Relaxed structures: I4/mmm Pt2Si(100) on Fm-3m La(100)

6 cells of Pt2Si(100) on 10 of La(100), with [001] along [01-2]; the film is strained by −0.5% and −1.3% in the plane and +1.4% along its normal. The learned potential PET-MAD placed the film on the substrate, for up to three pairs of terminations. DFT then relaxed up to 6 Å on each side of the interface, with the rest of the substrate held and the rest of the film rigid, and the same atoms of each slab alone.

The interface (50 La, 72 Pt and 36 Si atoms), relaxed in r2SCAN+rVV10:
158
Lattice="3.7156 11.1469 0 -11.1469 3.7156 0 0 0 35.84" pbc="T T F"
La -7.427 3.695 6.799
La -3.711 3.695 6.799
La 0.005 3.695 6.799
La -7.427 7.411 6.799
La -3.711 7.411 6.799
La 0.004 7.411 6.799
La -7.427 11.127 6.799
La -3.711 11.127 6.799
La 0.004 11.127 6.799
La -7.427 14.842 6.799
La -1.851 1.846 9.147
La -9.282 5.562 9.147
La -5.566 5.562 9.147
La -1.851 5.562 9.147
La -9.282 9.277 9.147
La -5.566 9.277 9.147
La -1.851 9.277 9.147
La 1.865 9.277 9.147
La -5.566 12.993 9.147
La -1.851 12.993 9.147
La 0 0 11.864
La -7.431 3.716 11.864
La -3.716 3.716 11.864
La 0 3.716 11.864
La -7.431 7.431 11.864
La -3.716 7.431 11.864
La 0 7.431 11.864
La -7.431 11.147 11.864
La -3.716 11.147 11.864
La 0 11.147 11.864
La -1.806 1.718 14.149
La -5.654 2.16 14.214
La -5.318 13.083 14.183
La -9.245 5.282 14.265
La -1.833 8.575 14.343
La 1.483 9.116 14.267
La -5.682 9.363 14.283
La 1.896 5.909 14.362
La -1.759 4.935 16.214
La -5.544 6.135 16.183
La -7.45 12.806 16.447
La -9.189 7.446 16.53
La -0.216 10.578 16.553
La -3.542 11.375 16.557
La -0.85 1.446 17.53
La -4.589 2.669 17.509
La -8.281 3.89 17.498
La 0.868 7.088 17.961
La -6.461 9.467 18.005
La -2.76 8.288 18.071
Si -3.721 5.369 18.622
Si -0.046 4.151 18.873
Si -7.415 6.574 18.942
Si -5.513 12.416 18.959
Si 1.935 9.941 19.054
Si -1.797 11.204 19.167
Pt -2.352 3.446 19.33
Pt -5.968 4.64 19.316
Pt -9.741 5.917 19.352
Pt 0.542 11.916 19.376
Pt -3.226 13.153 19.387
Pt -6.91 14.355 19.373
Pt -1.5 6.008 19.498
Pt -5.13 7.207 19.5
Pt -8.881 8.521 19.483
Pt -7.806 11.714 19.479
Pt -0.337 9.311 19.57
Pt -4.104 10.541 19.564
Pt -0.433 2.898 21.334
Pt -7.838 5.359 21.326
Si -0.905 7.642 21.295
Si -4.634 8.875 21.302
Si -8.342 10.113 21.31
Si -2.745 2.112 21.391
Si -6.464 3.341 21.389
Pt -4.144 4.118 21.376
Si -10.182 4.575 21.381
Pt 0.478 5.65 21.392
Pt -3.216 6.902 21.431
Pt -6.935 8.109 21.386
Pt 1.436 8.41 21.416
Pt -2.305 9.666 21.419
Pt -6.041 10.895 21.426
Pt 2.353 11.197 21.363
Pt -1.365 12.442 21.368
Pt -5.095 13.675 21.372
Si 0.03 4.253 23.347
Si -7.404 6.727 23.348
Pt -2.287 3.481 23.374
Pt -6.015 4.721 23.372
Si -3.689 5.491 23.358
Pt -9.723 5.954 23.355
Pt -1.361 6.27 23.38
Pt -5.086 7.51 23.379
Pt -8.795 8.745 23.366
Pt -0.438 9.037 23.37
Si 1.886 9.824 23.358
Pt -4.162 10.278 23.374
Si -1.831 11.061 23.364
Pt -7.876 11.517 23.386
Pt 0.497 11.844 23.366
Si -5.549 12.302 23.359
Pt -3.221 13.082 23.367
Pt -6.939 14.323 23.371
Si -2.76 2.085 25.372
Pt -0.433 2.872 25.361
Si -6.475 3.323 25.372
Pt -4.149 4.11 25.361
Si -10.191 4.562 25.372
Pt -7.865 5.349 25.361
Pt 0.487 5.631 25.36
Pt -3.229 6.87 25.36
Si -0.902 7.658 25.372
Pt -6.944 8.108 25.36
Pt 1.425 8.445 25.361
Si -4.617 8.897 25.372
Pt -2.291 9.684 25.361
Si -8.333 10.135 25.372
Pt -6.007 10.922 25.361
Pt 2.345 11.205 25.36
Pt -1.371 12.443 25.36
Pt -5.086 13.682 25.36
Pt -2.294 3.483 27.325
Pt -6.01 4.721 27.325
Pt -9.726 5.96 27.325
Pt -1.368 6.26 27.327
Pt -5.084 7.498 27.327
Pt -8.8 8.737 27.327
Pt -0.437 9.056 27.325
Pt -4.152 10.295 27.325
Pt -7.868 11.533 27.325
Pt 0.49 11.833 27.327
Pt -3.226 13.072 27.327
Pt -6.942 14.31 27.327
Si 0.026 4.253 27.444
Si -3.689 5.491 27.444
Si -7.405 6.73 27.444
Si 1.884 9.826 27.444
Si -1.831 11.065 27.444
Si -5.547 12.303 27.444
Pt -0.46 2.799 29.297
Pt -4.176 4.037 29.297
Pt -7.891 5.276 29.297
Pt 0.511 5.704 29.298
Pt -3.205 6.943 29.298
Pt -6.921 8.181 29.298
Pt 1.398 8.372 29.297
Pt -2.318 9.611 29.297
Pt -6.033 10.85 29.297
Pt 2.368 11.278 29.298
Pt -1.347 12.516 29.298
Pt -5.063 13.755 29.298
Si -2.761 2.086 29.379
Si -6.477 3.324 29.379
Si -10.192 4.563 29.379
Si -0.903 7.659 29.379
Si -4.619 8.898 29.379
Si -8.334 10.136 29.379

The strained slab of I4/mmm Pt2Si(100) alone (72 Pt and 36 Si atoms), relaxed in r2SCAN+rVV10:
108
Lattice="3.7156 11.1469 0 -11.1469 3.7156 0 0 0 23.04" pbc="T T F"
Si -0.018 4.243 6.475
Si -3.734 5.481 6.475
Si -7.449 6.72 6.475
Si 1.841 9.819 6.475
Si -1.875 11.058 6.475
Si -5.59 12.296 6.475
Pt -2.311 3.556 6.601
Pt -6.027 4.794 6.6
Pt -9.742 6.034 6.601
Pt -1.441 6.166 6.601
Pt -5.157 7.404 6.602
Pt -8.872 8.644 6.601
Pt -0.452 9.134 6.601
Pt -4.167 10.373 6.602
Pt -7.883 11.61 6.601
Pt 0.418 11.743 6.601
Pt -3.297 12.983 6.6
Pt -7.013 14.22 6.601
Si -2.804 2.076 8.457
Si -6.52 3.315 8.457
Si -10.236 4.554 8.457
Si -0.946 7.65 8.455
Si -4.662 8.889 8.455
Si -8.378 10.127 8.455
Pt -0.485 2.84 8.551
Pt -4.201 4.079 8.551
Pt -7.917 5.317 8.551
Pt 0.45 5.648 8.55
Pt -3.265 6.886 8.55
Pt -6.981 8.125 8.55
Pt 1.372 8.414 8.55
Pt -2.343 9.652 8.55
Pt -6.059 10.891 8.55
Pt 2.308 11.221 8.551
Pt -1.407 12.46 8.551
Pt -5.123 13.698 8.551
Pt -2.343 3.462 10.518
Si -0.017 4.244 10.508
Pt -6.058 4.7 10.518
Si -3.733 5.483 10.508
Pt -9.774 5.939 10.518
Pt -1.408 6.265 10.517
Si -7.449 6.721 10.508
Pt -5.124 7.504 10.517
Pt -8.839 8.742 10.517
Pt -0.485 9.034 10.517
Si 1.84 9.817 10.508
Pt -4.201 10.273 10.517
Si -1.875 11.055 10.508
Pt -7.916 11.512 10.517
Pt 0.45 11.838 10.518
Si -5.591 12.294 10.508
Pt -3.266 13.077 10.518
Pt -6.982 14.315 10.518
Si -2.804 2.077 12.521
Pt -0.478 2.864 12.509
Si -6.52 3.315 12.521
Pt -4.193 4.102 12.509
Si -10.235 4.554 12.521
Pt -7.909 5.341 12.509
Pt 0.443 5.623 12.509
Pt -3.273 6.862 12.509
Si -0.946 7.65 12.521
Pt -6.989 8.1 12.509
Pt 1.38 8.437 12.509
Si -4.662 8.889 12.521
Pt -2.336 9.676 12.509
Si -8.378 10.127 12.521
Pt -6.051 10.914 12.509
Pt 2.3 11.197 12.509
Pt -1.415 12.435 12.509
Pt -5.131 13.674 12.509
Pt -2.339 3.475 14.474
Pt -6.055 4.713 14.474
Pt -9.77 5.952 14.474
Pt -1.413 6.252 14.475
Pt -5.128 7.491 14.475
Pt -8.844 8.729 14.475
Pt -0.481 9.048 14.474
Pt -4.197 10.287 14.474
Pt -7.912 11.525 14.474
Pt 0.445 11.825 14.475
Pt -3.27 13.064 14.475
Pt -6.986 14.303 14.475
Si -0.018 4.245 14.593
Si -3.734 5.483 14.593
Si -7.449 6.722 14.593
Si 1.84 9.818 14.593
Si -1.876 11.057 14.593
Si -5.592 12.295 14.593
Pt -0.504 2.791 16.446
Pt -4.22 4.03 16.446
Pt -7.936 5.268 16.446
Pt 0.466 5.696 16.447
Pt -3.25 6.935 16.447
Pt -6.965 8.174 16.447
Pt 1.353 8.364 16.446
Pt -2.362 9.603 16.446
Pt -6.078 10.842 16.446
Pt 2.324 11.27 16.447
Pt -1.392 12.508 16.447
Pt -5.107 13.747 16.447
Si -2.805 2.078 16.528
Si -6.521 3.317 16.528
Si -10.237 4.555 16.528
Si -0.947 7.651 16.528
Si -4.663 8.89 16.528
Si -8.379 10.129 16.528
